Relaxed structures from a DFT study of N at the coincidence interface of Ir(111) with Ti-terminated TiN(111)

They can include metastable forms and reference structures, such as a clean host or a free molecule. Learned potentials proposed many of the starting structures, and made any amorphous part.

A periodic cell (Ir96N40Ti52), relaxed in r2SCAN with the first 42 atoms held:
188
Lattice="10.8748 0 0 -5.4374 9.4178 0 5.4374 -3.1393 22.7769" pbc="T T T"
N 8.325 -2.415 18.509
N 11.258 -1.698 18.538
N 14.237 -1.001 18.509
N 6.295 -0.256 18.518
N 9.211 0.513 18.538
N 12.149 1.181 18.538
N 10.056 3.412 18.509
N 2.066 4.091 18.518
N 7.945 5.579 18.518
N -0.002 6.277 18.484
N 4.222 1.892 18.575
N 7.121 2.71 18.575
N 4.963 4.812 18.575
Ti 12.946 -2.128 19.702
Ti 5.066 -1.48 19.694
Ti 7.995 -0.733 19.702
Ti 10.873 -0.001 19.678
Ti 2.955 0.66 19.691
Ti 5.984 1.402 19.691
Ti 8.822 2.229 19.691
Ti 11.678 2.857 19.702
Ti 3.658 3.531 19.691
Ti 6.664 4.481 19.691
Ti 9.62 5.127 19.694
Ti 1.621 5.767 19.694
Ti 4.53 6.526 19.691
Ir 9.544 -0.803 21.832
Ir 12.232 -0.751 21.832
Ir 10.843 1.551 21.832
Ir -0.002 6.277 21.841
Ir 4.015 -0.765 21.875
Ir 6.721 -0.771 21.879
Ir 8.104 1.493 21.891
Ir 2.676 1.65 21.891
Ir 9.526 3.86 21.875
Ir 1.407 3.979 21.879
Ir 8.178 6.206 21.879
Ir 2.766 6.319 21.875
Ir 5.526 6.272 21.891
Ir 5.365 1.597 22.014
Ir 6.806 3.848 22.014
Ir 4.136 3.97 22.014
Ir -0.027 1.559 1.369
Ir 2.701 1.571 1.361
Ir 5.458 1.572 1.362
Ir 8.16 1.557 1.361
Ir -1.408 3.924 1.4
Ir 1.318 3.899 1.395
Ir 4.065 3.902 1.362
Ir 6.778 3.944 1.361
Ir 2.738 6.241 1.401
Ir -2.726 6.324 1.397
Ir -0.003 6.279 1.437
Ir 5.442 6.291 1.362
Ir 1.397 8.613 1.396
Ir 4.096 8.619 1.369
Ir -4.08 8.66 1.369
Ir -1.341 8.672 1.4
Ir 1.348 0.791 3.573
Ir 4.076 0.803 3.59
Ir 6.797 0.785 3.588
Ir 9.51 0.777 3.574
Ir -0.023 3.131 3.59
Ir 2.712 3.137 3.587
Ir 5.433 3.14 3.586
Ir 8.136 3.134 3.591
Ir -1.376 5.496 3.6
Ir 1.361 5.482 3.599
Ir 4.087 5.484 3.591
Ir 6.791 5.498 3.587
Ir 2.733 7.838 3.589
Ir -2.723 7.871 3.589
Ir 0.004 7.86 3.599
Ir 5.441 7.853 3.574
Ir 2.716 0.008 5.803
Ir 5.451 0.013 5.799
Ir 8.169 0.01 5.797
Ir 10.871 0.002 5.804
Ir 1.354 2.338 5.797
Ir 4.078 2.35 5.811
Ir 6.796 2.364 5.81
Ir 9.505 2.354 5.802
Ir -0.012 4.694 5.782
Ir 2.716 4.69 5.799
Ir 5.426 4.71 5.81
Ir 8.132 4.722 5.8
Ir -1.375 7.081 5.782
Ir 1.372 7.067 5.781
Ir 4.079 7.063 5.802
Ir 6.776 7.076 5.796
Ir -0.007 6.282 7.902
Ir 4.101 -0.752 7.989
Ir 6.829 -0.773 7.992
Ir 9.523 -0.798 8.025
Ir 12.237 -0.763 8.025
Ir 2.725 1.573 8.031
Ir 5.453 1.588 8.02
Ir 8.148 1.582 8.03
Ir 10.85 1.571 8.025
Ir 1.343 3.891 7.991
Ir 4.077 3.901 8.021
Ir 6.769 3.937 8.019
Ir 9.472 3.937 7.989
Ir 2.726 6.242 7.986
Ir 5.426 6.273 8.028
Ir 8.125 6.31 7.992
Ir 1.354 5.442 10.105
Ir -1.417 5.526 10.11
Ir 0.044 7.882 10.11
Ir 4.141 0.778 10.302
Ir 6.851 0.772 10.305
Ir -0.095 3.134 10.307
Ir 2.668 3.103 10.307
Ir 8.126 3.208 10.299
Ir 4.027 5.447 10.297
Ir 6.773 5.555 10.307
Ir 2.765 7.78 10.304
Ir -2.686 7.936 10.308
Ir 1.325 0.809 10.354
Ir 9.508 0.754 10.352
Ir 5.433 3.143 10.352
Ir 5.464 7.869 10.353
N -0.004 6.278 11.352
Ti 4.925 -1.436 12.545
Ti 7.931 -0.662 12.501
Ti 10.872 -0.007 12.51
Ti 2.884 0.72 12.486
Ti 5.805 1.468 12.494
Ti 8.801 2.132 12.484
Ti 0.898 2.87 12.502
Ti 3.807 3.645 12.494
Ti 6.695 4.288 12.495
Ti 9.648 4.973 12.541
Ti 1.737 5.858 12.539
Ti 4.624 6.547 12.486
Ti 7.478 7.193 12.5
N 0.461 4.591 13.647
N -1.69 6.715 13.649
N 1.226 7.515 13.647
N 9.598 -1.189 13.652
N 12.534 -0.517 13.653
N 4.579 0.25 13.68
N 7.511 0.998 13.68
N 10.483 1.691 13.652
N 2.546 2.405 13.68
N 5.436 3.135 13.702
N 8.362 3.836 13.679
N 3.366 5.318 13.679
N 6.249 6.001 13.68
Ti 11.274 -1.701 14.874
Ti 3.325 -0.974 14.864
Ti 6.268 -0.228 14.86
Ti 9.202 0.498 14.873
Ti 12.14 1.192 14.874
Ti 4.188 1.919 14.864
Ti 7.113 2.665 14.863
Ti 10.047 3.364 14.863
Ti 2.104 4.097 14.86
Ti 5.005 4.824 14.863
Ti 7.933 5.538 14.86
Ti -0.001 6.273 14.878
Ti 2.933 7.017 14.862
N 12.953 -2.187 16.092
N 5.014 -1.45 16.088
N 7.941 -0.714 16.091
N 10.873 -0.003 16.096
N 2.932 0.711 16.104
N 5.858 1.451 16.114
N 8.788 2.181 16.104
N 11.724 2.892 16.092
N 3.765 3.613 16.114
N 6.684 4.344 16.114
N 9.618 5.064 16.089
N 1.675 5.794 16.088
N 4.586 6.516 16.104
Ti 6.687 -1.926 17.333
Ti 9.605 -1.198 17.32
Ti 12.543 -0.502 17.321
Ti 4.609 0.227 17.342
Ti 7.543 0.977 17.336
Ti 10.47 1.693 17.319
Ti 2.51 2.393 17.336
Ti 8.367 3.876 17.341
Ti 0.425 4.584 17.334
Ti 3.331 5.306 17.341
Ti 6.254 6.041 17.336
Ti 9.194 6.751 17.335
Ti 5.436 3.138 17.378

A periodic cell (Ir96N40Ti52), relaxed in r2SCAN with the first 42 atoms held:
188
Lattice="10.8748 0 0 -5.4374 9.4178 0 5.4374 -3.1393 22.7769" pbc="T T T"
N 8.325 -2.415 18.509
N 11.258 -1.698 18.538
N 14.237 -1.001 18.509
N 6.295 -0.256 18.518
N 9.211 0.513 18.538
N 12.149 1.181 18.538
N 10.056 3.412 18.509
N 2.066 4.091 18.518
N 7.945 5.579 18.518
N -0.002 6.277 18.484
N 4.222 1.892 18.575
N 7.121 2.71 18.575
N 4.963 4.812 18.575
Ti 12.946 -2.128 19.702
Ti 5.066 -1.48 19.694
Ti 7.995 -0.733 19.702
Ti 10.873 -0.001 19.678
Ti 2.955 0.66 19.691
Ti 5.984 1.402 19.691
Ti 8.822 2.229 19.691
Ti 11.678 2.857 19.702
Ti 3.658 3.531 19.691
Ti 6.664 4.481 19.691
Ti 9.62 5.127 19.694
Ti 1.621 5.767 19.694
Ti 4.53 6.526 19.691
Ir 9.544 -0.803 21.832
Ir 12.232 -0.751 21.832
Ir 10.843 1.551 21.832
Ir -0.002 6.277 21.841
Ir 4.015 -0.765 21.875
Ir 6.721 -0.771 21.879
Ir 8.104 1.493 21.891
Ir 2.676 1.65 21.891
Ir 9.526 3.86 21.875
Ir 1.407 3.979 21.879
Ir 8.178 6.206 21.879
Ir 2.766 6.319 21.875
Ir 5.526 6.272 21.891
Ir 5.365 1.597 22.014
Ir 6.806 3.848 22.014
Ir 4.136 3.97 22.014
Ir -0.02 1.541 1.375
Ir 8.165 1.539 1.363
Ir 2.705 1.554 1.365
Ir 5.462 1.556 1.364
Ir -1.401 3.907 1.398
Ir 1.322 3.881 1.396
Ir 4.067 3.886 1.364
Ir 6.782 3.927 1.363
Ir 2.743 6.224 1.401
Ir -2.72 6.309 1.396
Ir 0.002 6.263 1.437
Ir 5.445 6.274 1.365
Ir -4.077 8.642 1.376
Ir 1.402 8.598 1.396
Ir 4.099 8.603 1.374
Ir -1.338 8.656 1.402
Ir 9.515 0.749 3.584
Ir 1.357 0.766 3.586
Ir 4.085 0.775 3.593
Ir 6.806 0.757 3.591
Ir -0.014 3.103 3.592
Ir 2.72 3.111 3.592
Ir 5.441 3.113 3.588
Ir 8.144 3.105 3.588
Ir -1.368 5.467 3.585
Ir 1.369 5.455 3.602
Ir 4.093 5.457 3.594
Ir 6.797 5.469 3.587
Ir -2.715 7.843 3.591
Ir 0.014 7.832 3.602
Ir 2.74 7.81 3.594
Ir 5.448 7.821 3.585
Ir 2.732 -0.04 5.807
Ir 5.461 -0.032 5.802
Ir 8.177 -0.03 5.808
Ir 10.881 -0.036 5.81
Ir 1.36 2.304 5.807
Ir 4.088 2.312 5.808
Ir 6.807 2.331 5.813
Ir 9.516 2.319 5.804
Ir -0.008 4.663 5.782
Ir 2.719 4.656 5.807
Ir 5.437 4.675 5.815
Ir 8.151 4.685 5.792
Ir -1.355 7.02 5.774
Ir 1.377 7.024 5.793
Ir 4.086 7.027 5.811
Ir 6.792 7.037 5.802
Ir 4.129 -0.822 7.984
Ir 6.848 -0.83 8.001
Ir 9.536 -0.843 8.039
Ir 12.249 -0.808 8.03
Ir 2.741 1.517 8.02
Ir 5.465 1.531 8.006
Ir 8.157 1.536 8.033
Ir 10.859 1.523 8.037
Ir 1.358 3.834 8.011
Ir 4.083 3.86 8.011
Ir 6.775 3.89 8.03
Ir 9.485 3.893 7.989
Ir 0.016 6.222 7.952
Ir 2.734 6.197 8.005
Ir 5.436 6.23 8.036
Ir 8.143 6.268 7.984
Ir -1.359 5.499 10.143
Ir 4.176 0.553 10.234
Ir 1.315 5.394 10.176
Ir 0.089 7.737 10.171
Ir 1.328 0.725 10.337
Ir 6.896 0.698 10.313
Ir -0.084 3.099 10.295
Ir 2.593 3.093 10.28
Ir 5.538 3.159 10.31
Ir 8.153 3.166 10.294
Ir 4.039 5.421 10.307
Ir 6.81 5.51 10.306
Ir 2.764 7.728 10.309
Ir -2.667 7.832 10.267
Ir 9.529 0.706 10.361
Ir 5.477 7.813 10.362
N 4.105 2.167 11.352
Ti 4.888 -1.385 12.494
Ti 7.918 -0.652 12.502
Ti 10.871 0.01 12.513
Ti 2.877 0.772 12.478
Ti 5.8 1.495 12.483
Ti 8.795 2.132 12.485
Ti 0.883 2.916 12.518
Ti 6.698 4.314 12.514
Ti 9.636 4.961 12.496
Ti 1.759 5.906 12.5
Ti 4.619 6.571 12.497
Ti 7.47 7.213 12.502
Ti 3.811 3.713 12.56
N 6.645 -1.872 13.62
N 12.536 -0.487 13.649
N 0.457 4.623 13.62
N -1.694 6.727 13.604
N 9.593 -1.17 13.655
N 4.57 0.287 13.663
N 7.505 1.013 13.678
N 10.484 1.708 13.654
N 2.536 2.44 13.696
N 5.429 3.157 13.709
N 8.363 3.85 13.668
N 3.345 5.373 13.701
N 6.25 6.021 13.683
Ti 6.261 -0.217 14.848
Ti 7.943 5.558 14.849
Ti -0.012 6.295 14.811
Ti 11.279 -1.678 14.872
Ti 3.327 -0.967 14.851
Ti 9.196 0.514 14.87
Ti 12.126 1.205 14.886
Ti 4.18 1.944 14.902
Ti 7.114 2.679 14.873
Ti 10.044 3.39 14.856
Ti 2.082 4.138 14.869
Ti 5.009 4.862 14.886
Ti 2.92 7.035 14.867
N 12.955 -2.176 16.088
N 5.01 -1.442 16.074
N 7.935 -0.697 16.092
N 10.869 0.006 16.097
N 2.929 0.718 16.102
N 5.857 1.461 16.115
N 8.787 2.194 16.102
N 11.72 2.906 16.09
N 3.761 3.631 16.12
N 6.684 4.356 16.114
N 9.619 5.08 16.077
N 1.662 5.814 16.082
N 4.581 6.535 16.107
Ti 6.682 -1.923 17.326
Ti 9.607 -1.193 17.319
Ti 12.548 -0.494 17.315
Ti 4.608 0.233 17.343
Ti 7.537 0.981 17.334
Ti 10.466 1.7 17.315
Ti 2.507 2.401 17.339
Ti 8.363 3.881 17.342
Ti 0.421 4.592 17.328
Ti 3.331 5.307 17.346
Ti 6.256 6.046 17.334
Ti 9.196 6.756 17.327
Ti 5.435 3.142 17.383

A periodic cell (Ir96N40Ti52), relaxed in r2SCAN with the first 42 atoms held:
188
Lattice="10.8748 0 0 -5.4374 9.4178 0 5.4374 -3.1393 22.7769" pbc="T T T"
N 8.325 -2.415 18.509
N 11.258 -1.698 18.538
N 14.237 -1.001 18.509
N 6.295 -0.256 18.518
N 9.211 0.513 18.538
N 12.149 1.181 18.538
N 10.056 3.412 18.509
N 2.066 4.091 18.518
N 7.945 5.579 18.518
N -0.002 6.277 18.484
N 4.222 1.892 18.575
N 7.121 2.71 18.575
N 4.963 4.812 18.575
Ti 12.946 -2.128 19.702
Ti 5.066 -1.48 19.694
Ti 7.995 -0.733 19.702
Ti 10.873 -0.001 19.678
Ti 2.955 0.66 19.691
Ti 5.984 1.402 19.691
Ti 8.822 2.229 19.691
Ti 11.678 2.857 19.702
Ti 3.658 3.531 19.691
Ti 6.664 4.481 19.691
Ti 9.62 5.127 19.694
Ti 1.621 5.767 19.694
Ti 4.53 6.526 19.691
Ir 9.544 -0.803 21.832
Ir 12.232 -0.751 21.832
Ir 10.843 1.551 21.832
Ir -0.002 6.277 21.841
Ir 4.015 -0.765 21.875
Ir 6.721 -0.771 21.879
Ir 8.104 1.493 21.891
Ir 2.676 1.65 21.891
Ir 9.526 3.86 21.875
Ir 1.407 3.979 21.879
Ir 8.178 6.206 21.879
Ir 2.766 6.319 21.875
Ir 5.526 6.272 21.891
Ir 5.365 1.597 22.014
Ir 6.806 3.848 22.014
Ir 4.136 3.97 22.014
Ir 8.174 1.549 1.363
Ir -0.01 1.55 1.375
Ir 2.716 1.564 1.363
Ir 5.474 1.564 1.361
Ir -1.392 3.915 1.401
Ir 1.332 3.891 1.394
Ir 4.078 3.895 1.363
Ir 6.793 3.935 1.361
Ir 2.751 6.235 1.4
Ir -2.711 6.319 1.39
Ir 0.012 6.272 1.437
Ir 5.455 6.283 1.359
Ir 1.412 8.607 1.394
Ir 4.109 8.613 1.374
Ir -4.063 8.651 1.371
Ir -1.324 8.665 1.396
Ir 1.373 0.78 3.58
Ir 4.103 0.788 3.588
Ir 6.821 0.773 3.59
Ir 9.53 0.765 3.583
Ir -0.002 3.119 3.59
Ir 2.735 3.125 3.585
Ir 5.458 3.129 3.586
Ir 8.159 3.123 3.589
Ir -1.351 5.486 3.6
Ir 1.383 5.471 3.6
Ir 4.111 5.473 3.585
Ir 6.818 5.488 3.578
Ir 0.028 7.848 3.599
Ir 2.757 7.826 3.593
Ir 5.467 7.836 3.577
Ir -2.698 7.856 3.578
Ir 2.752 -0.024 5.786
Ir 5.484 -0.008 5.803
Ir 8.198 -0.009 5.805
Ir 10.902 -0.018 5.804
Ir 1.383 2.316 5.794
Ir 4.11 2.329 5.804
Ir 6.826 2.347 5.81
Ir 9.535 2.339 5.803
Ir 0.017 4.687 5.788
Ir 2.746 4.675 5.789
Ir 5.458 4.695 5.804
Ir 8.164 4.707 5.796
Ir 1.398 7.049 5.791
Ir 4.109 7.049 5.803
Ir -1.336 7.064 5.782
Ir 6.818 7.06 5.797
Ir 4.157 -0.783 8.005
Ir 6.873 -0.798 7.999
Ir 9.564 -0.817 8.036
Ir 12.285 -0.782 8.026
Ir 2.767 1.538 8.011
Ir 10.88 1.541 8.023
Ir 5.497 1.557 8.02
Ir 8.178 1.565 8.033
Ir 1.357 3.859 7.953
Ir 4.12 3.876 7.997
Ir 6.815 3.919 8.015
Ir 9.505 3.933 7.991
Ir 2.774 6.229 7.983
Ir 0.046 6.255 7.967
Ir 5.485 6.256 8.008
Ir 8.183 6.302 7.991
Ir 1.382 5.443 10.109
Ir 2.786 3.047 10.177
Ir -0.11 3.09 10.233
Ir -1.311 5.538 10.172
Ir 4.161 5.473 10.217
Ir 0.129 7.787 10.18
Ir 4.197 0.745 10.311
Ir 1.368 0.785 10.34
Ir 6.895 0.752 10.315
Ir 8.165 3.201 10.294
Ir 6.855 5.547 10.307
Ir 2.809 7.746 10.318
Ir -2.622 7.9 10.297
Ir 9.554 0.726 10.35
Ir 5.491 3.125 10.361
Ir 5.521 7.85 10.375
N 2.037 4.199 11.597
Ti 4.88 -1.402 12.495
Ti 7.895 -0.664 12.501
Ti 10.856 -0.003 12.514
Ti 2.867 0.726 12.485
Ti 5.79 1.484 12.492
Ti 8.788 2.121 12.485
Ti 0.881 2.889 12.486
Ti 3.795 3.732 12.476
Ti 6.668 4.296 12.497
Ti 9.594 4.955 12.519
Ti 4.618 6.58 12.495
Ti 7.471 7.201 12.5
Ti 1.743 5.884 12.562
N 12.522 -0.507 13.649
N -1.707 6.718 13.622
N 6.627 -1.87 13.65
N 9.579 -1.174 13.657
N 4.562 0.266 13.671
N 7.493 1.003 13.683
N 10.444 1.684 13.676
N 2.526 2.421 13.674
N 5.421 3.147 13.71
N 8.339 3.833 13.676
N 0.413 4.606 13.666
N 3.348 5.361 13.704
N 6.238 6.014 13.677
Ti -0.034 6.304 14.839
Ti 11.266 -1.691 14.873
Ti 3.314 -0.97 14.854
Ti 6.244 -0.221 14.852
Ti 9.182 0.501 14.878
Ti 12.118 1.197 14.87
Ti 4.174 1.94 14.856
Ti 7.096 2.67 14.864
Ti 10.024 3.365 14.871
Ti 2.075 4.11 14.892
Ti 5.003 4.835 14.876
Ti 7.92 5.548 14.852
Ti 2.915 7.05 14.886
N 12.947 -2.182 16.091
N 5 -1.445 16.084
N 7.923 -0.705 16.101
N 10.863 0 16.099
N 2.922 0.716 16.097
N 5.845 1.462 16.117
N 8.775 2.184 16.108
N 11.71 2.894 16.095
N 3.756 3.619 16.116
N 6.674 4.35 16.116
N 9.609 5.072 16.08
N 1.657 5.807 16.088
N 4.576 6.524 16.104
Ti 6.68 -1.927 17.331
Ti 9.603 -1.197 17.322
Ti 12.539 -0.498 17.32
Ti 4.603 0.232 17.34
Ti 7.537 0.978 17.333
Ti 10.467 1.699 17.317
Ti 2.505 2.394 17.332
Ti 8.359 3.879 17.345
Ti 0.418 4.59 17.334
Ti 3.328 5.307 17.347
Ti 6.25 6.046 17.335
Ti 9.191 6.754 17.332
Ti 5.428 3.14 17.377

A periodic cell (Ir96N40Ti52), relaxed in r2SCAN with the first 42 atoms held:
188
Lattice="10.8748 0 0 -5.4374 9.4178 0 5.4374 -3.1393 22.7769" pbc="T T T"
N 8.325 -2.415 18.509
N 11.258 -1.698 18.538
N 14.237 -1.001 18.509
N 6.295 -0.256 18.518
N 9.211 0.513 18.538
N 12.149 1.181 18.538
N 10.056 3.412 18.509
N 2.066 4.091 18.518
N 7.945 5.579 18.518
N -0.002 6.277 18.484
N 4.222 1.892 18.575
N 7.121 2.71 18.575
N 4.963 4.812 18.575
Ti 12.946 -2.128 19.702
Ti 5.066 -1.48 19.694
Ti 7.995 -0.733 19.702
Ti 10.873 -0.001 19.678
Ti 2.955 0.66 19.691
Ti 5.984 1.402 19.691
Ti 8.822 2.229 19.691
Ti 11.678 2.857 19.702
Ti 3.658 3.531 19.691
Ti 6.664 4.481 19.691
Ti 9.62 5.127 19.694
Ti 1.621 5.767 19.694
Ti 4.53 6.526 19.691
Ir 9.544 -0.803 21.832
Ir 12.232 -0.751 21.832
Ir 10.843 1.551 21.832
Ir -0.002 6.277 21.841
Ir 4.015 -0.765 21.875
Ir 6.721 -0.771 21.879
Ir 8.104 1.493 21.891
Ir 2.676 1.65 21.891
Ir 9.526 3.86 21.875
Ir 1.407 3.979 21.879
Ir 8.178 6.206 21.879
Ir 2.766 6.319 21.875
Ir 5.526 6.272 21.891
Ir 5.365 1.597 22.014
Ir 6.806 3.848 22.014
Ir 4.136 3.97 22.014
Ir 8.188 1.549 1.364
Ir 0.003 1.552 1.375
Ir 2.73 1.564 1.359
Ir 5.488 1.565 1.36
Ir -1.378 3.915 1.403
Ir 1.345 3.892 1.394
Ir 4.092 3.895 1.359
Ir 6.808 3.935 1.359
Ir 2.764 6.235 1.397
Ir -2.697 6.317 1.394
Ir 0.024 6.273 1.437
Ir 5.471 6.286 1.357
Ir 1.425 8.607 1.394
Ir 4.126 8.614 1.37
Ir -4.049 8.652 1.368
Ir -1.312 8.666 1.399
Ir 1.401 0.781 3.576
Ir 4.126 0.79 3.591
Ir 6.844 0.774 3.591
Ir 9.553 0.767 3.582
Ir 0.024 3.122 3.59
Ir 2.76 3.126 3.583
Ir 5.48 3.13 3.584
Ir 8.182 3.125 3.593
Ir -1.328 5.488 3.602
Ir 1.407 5.473 3.597
Ir 4.135 5.471 3.581
Ir 6.84 5.486 3.581
Ir 0.052 7.85 3.602
Ir 2.779 7.827 3.585
Ir 5.494 7.836 3.559
Ir -2.669 7.859 3.589
Ir 2.782 -0.016 5.806
Ir 5.514 -0.005 5.805
Ir 8.233 -0.008 5.8
Ir 10.938 -0.026 5.784
Ir 1.414 2.318 5.791
Ir 4.141 2.333 5.806
Ir 6.856 2.349 5.81
Ir 9.57 2.34 5.8
Ir 0.052 4.689 5.782
Ir 2.786 4.682 5.788
Ir 5.494 4.699 5.807
Ir 8.197 4.711 5.804
Ir -1.302 7.062 5.797
Ir 1.441 7.053 5.786
Ir 4.162 7.059 5.772
Ir 6.849 7.062 5.792
Ir 0.092 6.277 7.944
Ir 4.192 -0.776 8.015
Ir 6.911 -0.79 7.994
Ir 9.604 -0.816 8.023
Ir 12.321 -0.786 8.03
Ir 2.808 1.542 8.018
Ir 10.92 1.544 8.009
Ir 5.526 1.562 8.022
Ir 8.215 1.566 8.029
Ir 1.427 3.871 7.952
Ir 4.156 3.876 8.015
Ir 6.851 3.919 8.014
Ir 9.556 3.92 7.984
Ir 2.831 6.232 7.958
Ir 5.526 6.253 8.025
Ir 8.242 6.296 8.015
Ir 1.54 5.487 10.062
Ir 0.034 3.024 10.169
Ir -1.295 5.552 10.155
Ir 0.175 7.816 10.205
Ir 4.23 0.744 10.319
Ir 9.599 0.734 10.331
Ir 1.413 0.773 10.345
Ir 6.941 0.764 10.312
Ir 2.78 3.073 10.277
Ir 5.517 3.118 10.341
Ir 8.212 3.184 10.295
Ir 4.165 5.437 10.27
Ir 6.914 5.537 10.308
Ir 2.862 7.747 10.29
Ir -2.584 7.885 10.306
Ir 5.558 7.838 10.371
N 0.214 4.691 11.354
Ti 4.853 -1.402 12.501
Ti 7.86 -0.68 12.477
Ti 10.836 0.004 12.502
Ti 2.851 0.748 12.474
Ti 5.777 1.471 12.489
Ti 8.747 2.11 12.49
Ti 0.86 2.974 12.527
Ti 3.775 3.669 12.493
Ti 6.652 4.3 12.492
Ti 1.575 5.819 12.534
Ti 4.568 6.563 12.489
Ti 7.437 7.214 12.507
Ti 9.567 5.001 12.609
N 9.555 -1.179 13.639
N 12.504 -0.493 13.648
N 10.454 1.713 13.642
N 3.286 5.342 13.645
N 1.176 7.516 13.638
N 4.545 0.258 13.674
N 7.476 0.99 13.676
N 2.503 2.424 13.671
N 5.398 3.14 13.694
N 8.312 3.831 13.696
N 6.204 6.013 13.667
N 9.134 6.733 13.65
N 0.388 4.592 13.819
Ti 6.236 -0.227 14.845
Ti 2.889 7.023 14.849
Ti 11.243 -1.691 14.869
Ti 3.298 -0.969 14.857
Ti 9.171 0.491 14.864
Ti 12.109 1.207 14.86
Ti 4.156 1.93 14.858
Ti 7.07 2.661 14.862
Ti 10.001 3.362 14.888
Ti 2.08 4.109 14.877
Ti 4.972 4.834 14.859
Ti 7.883 5.549 14.872
Ti -0.046 6.3 14.871
N 12.929 -2.178 16.094
N 4.992 -1.442 16.09
N 7.92 -0.71 16.09
N 10.853 0.002 16.093
N 2.911 0.718 16.102
N 5.833 1.452 16.113
N 8.763 2.179 16.108
N 11.703 2.891 16.101
N 3.745 3.619 16.115
N 6.654 4.346 16.116
N 9.586 5.074 16.101
N 1.654 5.807 16.094
N 4.561 6.522 16.097
Ti 6.68 -1.922 17.335
Ti 9.596 -1.198 17.318
Ti 12.532 -0.498 17.316
Ti 4.602 0.23 17.343
Ti 7.537 0.98 17.333
Ti 10.461 1.69 17.324
Ti 2.502 2.392 17.34
Ti 0.416 4.586 17.339
Ti 3.324 5.311 17.346
Ti 6.241 6.046 17.334
Ti 9.182 6.755 17.341
Ti 5.423 3.141 17.374
Ti 8.352 3.878 17.354
